Relaxed structures from a DFT study of gaseous Ta(OH)3; name: trihydroxotantalum

They can include metastable forms and fragments. An ion may have rearranged or come apart. Learned potentials proposed many of the starting structures.

The neutral form of Ta(OH)3 (3 H, 3 O and 1 Ta atoms, singlet), relaxed in ωB97X-D3(BJ):
7
pbc="F F F"
Ta 0.001 0 -0.001
O -0.172 -1.132 1.47
H -0.479 -1.439 2.318
O 1.107 -0.481 -1.424
H 1.726 -1.004 -1.924
O -0.937 1.611 -0.05
H -1.246 2.446 -0.389

The cation of Ta(OH)3 (3 H, 3 O and 1 Ta atoms, charge +1, doublet), relaxed in ωB97X-D3(BJ):
7
pbc="F F F"
Ta 0.001 0.001 0.001
O -0.452 -0.702 1.626
H -0.697 -1.065 2.481
O 1.194 -0.874 -1.072
H 1.821 -1.342 -1.631
O -0.74 1.577 -0.553
H -1.127 2.405 -0.852

The anion of Ta(OH)3 (3 H, 3 O and 1 Ta atoms, charge -1, doublet), relaxed in ωB97X-D3(BJ):
7
pbc="F F F"
Ta -0.081 -0.288 -0.085
O -0.684 -1.271 1.497
H -0.241 -0.895 2.274
O 0.915 -0.807 -1.686
H 1.75 -0.311 -1.692
O -1.078 1.411 -0.331
H -0.583 2.162 0.022
